Relaxed surfaces of NbV3Cr4Al4 (P-3m1)

Miller indices refer to the conventional cell with roughly a = 4.3 Å, c = 10.7 Å. A slab's termination, or an adsorbate's site, needn't be the most stable one. Unless it was free, the lattice is the bulk crystal's, which may come from another functional.

A (01-14) slab (20 Al, 20 Cr, 5 Nb and 15 V atoms, net moment 21.5 μB), relaxed in r2SCAN with the first 12 atoms held:
60
Lattice="4.3325 0 0 0 18.492 0 0 0 23.6904" pbc="T T F"
V 0 1.504 11.842
Nb 2.166 3.045 11.843
Al 2.166 6.135 11.831
Cr 0 7.679 11.828
Al 2.166 9.254 11.78
Cr 0 10.756 11.835
V 2.166 12.34 11.774
V 0 4.578 11.854
Cr 0 13.813 11.869
Al 2.166 15.32 11.916
Cr 0 16.899 11.864
Al 2.166 18.433 11.873
Al 2.166 12.343 7.217
Al 2.166 3.159 7.377
Nb 2.166 15.349 7.445
Al 2.166 18.459 7.384
Cr 0 1.601 7.473
Cr 0 4.668 7.52
V 2.166 6.352 7.464
Cr 0 7.82 7.506
Al 2.166 9.293 7.513
Cr 0 10.875 7.527
V 0 16.876 7.481
V 0 13.779 7.625
V 2.166 1.526 9.636
Al 0 6.238 9.606
Cr 2.166 7.72 9.644
V 0 9.314 9.598
Cr 2.166 10.819 9.632
Cr 2.166 13.849 9.632
V 2.166 16.927 9.632
Nb 0 18.458 9.609
Al 0 3.075 9.659
Cr 2.166 4.639 9.654
Al 0 15.397 9.688
Al 0 12.272 9.783
Al 0 12.293 13.94
V 0 15.362 13.935
Cr 2.166 1.432 14.032
V 2.166 4.563 14.046
Al 0 9.206 14.041
Cr 2.166 10.744 14.047
Cr 2.166 13.783 14.025
Al 0 2.994 14.052
Nb 0 6.121 14.072
V 2.166 7.655 14.056
Cr 2.166 16.835 14.064
Al 0 18.334 14.09
V 2.166 18.35 16.049
Cr 0 13.735 16.131
Cr 0 1.372 16.243
Cr 0 4.51 16.222
V 0 7.677 16.2
Nb 2.166 9.21 16.227
V 0 10.754 16.182
Al 2.166 15.307 16.167
Cr 0 16.736 16.15
Al 2.166 2.891 16.298
Al 2.166 6.129 16.306
Al 2.166 12.249 16.367

A (11-20) slab (20 Al, 20 Cr, 5 Nb and 15 V atoms, net moment 20.7 μB), relaxed in r2SCAN:
60
Lattice="7.5041 0 0 0 10.8031 0 0 0 23.445" pbc="T T F"
Nb 7.476 0.004 7.34
V 2.436 0.888 7.323
Al 4.997 1.791 7.259
Al 2.426 9.014 7.287
Al 2.531 3.596 7.378
Cr 2.504 6.287 7.387
V 5.004 9.893 7.385
Cr 7.473 2.716 7.465
Cr 5.034 4.471 7.489
Al 5.087 7.145 7.493
Cr 7.496 8.114 7.477
V 7.464 5.47 7.594
Nb 3.738 0.011 9.49
V 6.264 0.888 9.502
Al 1.281 1.785 9.534
V 1.217 9.899 9.512
Cr 3.793 2.692 9.594
Al 6.274 3.671 9.625
Cr 1.263 4.494 9.563
V 3.756 5.493 9.568
Cr 6.283 6.259 9.599
Al 1.265 7.107 9.584
Cr 3.739 8.115 9.573
Al 6.223 8.982 9.563
V 2.514 0.906 11.723
Al 5.046 1.78 11.723
Cr 0.058 2.689 11.723
Al 2.524 3.69 11.723
Cr 4.991 4.502 11.723
V 0.009 5.476 11.723
Cr 2.512 6.277 11.723
Al 5.003 7.103 11.723
Cr 7.502 8.09 11.723
Al 2.468 9.004 11.723
V 4.98 9.89 11.723
Nb 7.498 10.802 11.723
Al 6.274 3.671 13.82
Cr 6.283 6.259 13.846
V 6.264 0.888 13.943
Al 1.281 1.785 13.911
Cr 3.793 2.692 13.851
Cr 1.263 4.494 13.882
V 3.756 5.493 13.877
Al 1.265 7.107 13.861
Cr 3.739 8.115 13.872
Al 6.223 8.982 13.882
V 1.217 9.899 13.933
Nb 3.738 0.011 13.955
V 7.464 5.47 15.851
Cr 7.473 2.716 15.98
Cr 5.034 4.471 15.956
Al 5.087 7.145 15.952
Cr 7.496 8.114 15.968
Nb 7.476 0.004 16.105
V 2.436 0.888 16.122
Al 2.531 3.596 16.067
Cr 2.504 6.287 16.058
V 5.004 9.893 16.06
Al 4.997 1.791 16.186
Al 2.426 9.014 16.158

A (0001) slab (8 Al, 8 Cr, 2 Nb and 6 V atoms, net moment 7 μB), relaxed in r2SCAN with the first 10 atoms held:
24
Lattice="4.3325 0 0 0 7.5041 0 0 0 25.5831" pbc="T T F"
Cr 0 2.501 10.94
Cr 2.166 6.253 10.94
Al 2.166 1.251 11.782
Al 0 5.003 11.782
Cr 0 0 12.747
Cr 2.166 3.752 12.747
Al 0 2.501 13.636
Al 2.166 6.253 13.636
V 2.166 1.251 14.574
V 0 5.003 14.574
Cr 0 0.073 7.575
Al 0 2.621 8.437
Al 2.166 6.132 8.385
Cr 2.166 1.18 9.097
Cr 0 5.072 9.234
V 2.166 3.753 10.051
V 0 7.489 10.185
Nb 0 0 15.548
Nb 2.166 3.734 15.469
V 2.166 6.193 16.274
V 0 2.551 16.44
Al 2.166 1.148 17.242
Al 0 5.114 17.291
Cr 2.166 3.702 18.067

A (10-12) slab (16 Al, 16 Cr, 4 Nb and 12 V atoms, net moment 14.1 μB), relaxed in r2SCAN with the first 24 atoms held:
48
Lattice="4.3325 0 0 0 13.1536 0 0 0 25.628" pbc="T T F"
Al 2.166 2.273 10.472
Al 0 4.509 10.502
Nb 2.166 6.732 10.523
Al 0 8.936 10.532
V 0 0.224 10.572
Al 2.166 11.18 10.567
Cr 2.166 0.154 12.045
Cr 0 2.352 12.049
V 2.166 4.566 12.065
V 0 6.746 12.056
Cr 2.166 8.965 12.075
Cr 0 11.15 12.07
Al 0 0.132 13.553
Al 2.166 2.368 13.584
Nb 0 4.591 13.605
Al 2.166 6.795 13.613
Al 0 9.039 13.649
V 2.166 11.238 13.653
Cr 2.166 0.211 15.131
V 0 2.425 15.146
V 2.166 4.606 15.138
Cr 0 11.167 15.127
Cr 0 6.825 15.156
Cr 2.166 9.009 15.151
Al 2.166 6.676 7.511
Nb 0 8.892 7.549
Al 0 4.422 7.578
Al 2.166 11.137 7.574
Al 0 0.15 7.653
V 2.166 2.296 7.659
V 2.166 8.902 8.877
Cr 2.166 0.147 9.01
Cr 0 2.274 8.956
Cr 2.166 4.469 8.97
V 0 6.745 8.974
Cr 0 11.067 9.05
Al 0 0.229 16.643
Al 2.166 11.17 16.622
Nb 2.166 2.396 16.735
Al 0 4.601 16.724
Al 2.166 6.928 16.692
V 0 9.164 16.66
V 2.166 0.239 18.237
V 0 2.344 18.245
Cr 2.166 4.76 18.222
Cr 0 6.893 18.183
Cr 0 11.286 18.222
Cr 2.166 9.115 18.285

A (01-13) slab (16 Al, 16 Cr, 4 Nb and 12 V atoms, net moment 16.7 μB), relaxed in r2SCAN with the first 20 atoms held:
48
Lattice="4.3325 0 0 -2.1663 15.6015 0 0 0 24.871" pbc="T T F"
Cr 0 11.006 10.416
Al 2.166 12.524 10.641
V 0 14.076 10.83
Nb 0 0 11.047
V 2.166 1.516 11.273
Al 0 3.061 11.47
Cr 2.166 4.59 11.683
Al 0 6.156 11.857
Cr 2.166 7.635 12.123
V 0 9.213 12.285
Cr 2.166 10.657 12.586
Al 0 12.143 12.845
Cr 2.166 13.713 13.014
Al 0 15.231 13.239
V 0 1.182 13.428
Nb 2.166 2.707 13.645
V 0 4.223 13.872
Al 2.166 5.768 14.068
Cr 0 7.297 14.281
Al 2.166 8.863 14.455
Cr 2.166 5.353 7.387
Al 0 6.928 7.635
Al 0 9.857 7.833
Cr 2.166 8.397 7.878
V 2.166 11.235 8.383
Nb 0 12.816 8.444
V 2.166 14.323 8.704
Al 2.166 0.28 8.829
Cr 0 1.893 9.099
Al 2.166 3.417 9.287
Cr 0 4.923 9.498
V 2.166 6.53 9.672
Cr 0 8.024 9.978
Al 2.166 9.431 10.308
Cr 0 10.326 14.733
V 2.166 11.876 14.806
Cr 0 13.369 15.181
Cr 2.166 0.829 15.543
Al 2.166 14.889 15.513
Al 0 2.384 15.912
V 2.166 3.933 15.995
Nb 0 5.451 16.222
V 2.166 6.984 16.421
Al 0 8.426 16.782
Cr 2.166 9.953 16.823
Al 0 11.502 17.081
Cr 2.166 12.831 17.107
V 0 14.39 17.293

A (11-21) slab (20 Al, 20 Cr, 5 Nb and 15 V atoms, net moment 22.4 μB), relaxed in r2SCAN with the first 23 atoms held:
60
Lattice="7.5041 0 0 3.7521 11.0181 0 0 0 25.2361" pbc="T T F"
Nb 7.504 9.74 10.751
V 10.005 10.609 10.925
Al 1.251 0.501 11.108
Cr 3.752 1.388 11.286
Al 6.253 2.328 11.474
Cr 1.251 3.145 11.638
V 3.752 4.101 11.83
Cr 6.253 4.869 11.984
Al 8.755 5.694 12.149
Cr 3.752 6.641 12.339
Al 6.253 7.512 12.514
V 8.755 8.432 12.698
Nb 3.752 9.314 12.875
V 6.253 10.183 13.049
Al 5.003 0.075 13.232
Cr 7.504 0.962 13.41
Al 2.501 1.902 13.598
Cr 5.003 2.719 13.762
V 7.504 3.675 13.954
Cr 2.501 4.443 14.108
Al 5.003 5.268 14.273
Cr 7.504 6.215 14.463
Al 2.501 7.086 14.638
Cr 8.431 3.803 7.582
Cr 6.184 5.732 7.731
V 3.547 4.848 7.821
Al 8.769 6.503 7.962
Cr 3.691 7.469 8.176
Al 6.148 8.434 8.165
V 8.744 9.238 8.478
Nb 3.733 10.171 8.623
V 2.465 0.001 8.805
Al 5.03 0.9 8.863
Cr 7.514 1.845 9.196
Al 2.576 2.682 9.315
Cr 5.063 3.528 9.518
V 7.49 4.543 9.813
Cr 2.506 5.245 9.89
Al 4.995 6.101 10.061
Cr 7.493 7.099 10.235
Al 9.987 7.941 10.416
V 4.982 8.861 10.545
V 4.994 7.992 14.864
Nb 7.518 8.868 15.047
V 10.012 9.768 15.216
Al 5.027 10.617 15.328
Cr 3.753 0.479 15.408
Al 6.169 1.482 15.746
Cr 1.24 2.22 15.884
V 3.674 3.261 15.96
Cr 6.268 4.076 16.263
Al 8.868 4.885 16.374
Cr 3.77 5.876 16.542
Al 6.221 6.732 16.901
V 8.811 7.607 16.963
Nb 3.794 8.506 17.17
V 6.264 9.365 17.332
Al 8.789 10.297 17.525
Cr 0.147 0.208 17.574
Al 2.719 0.975 17.691
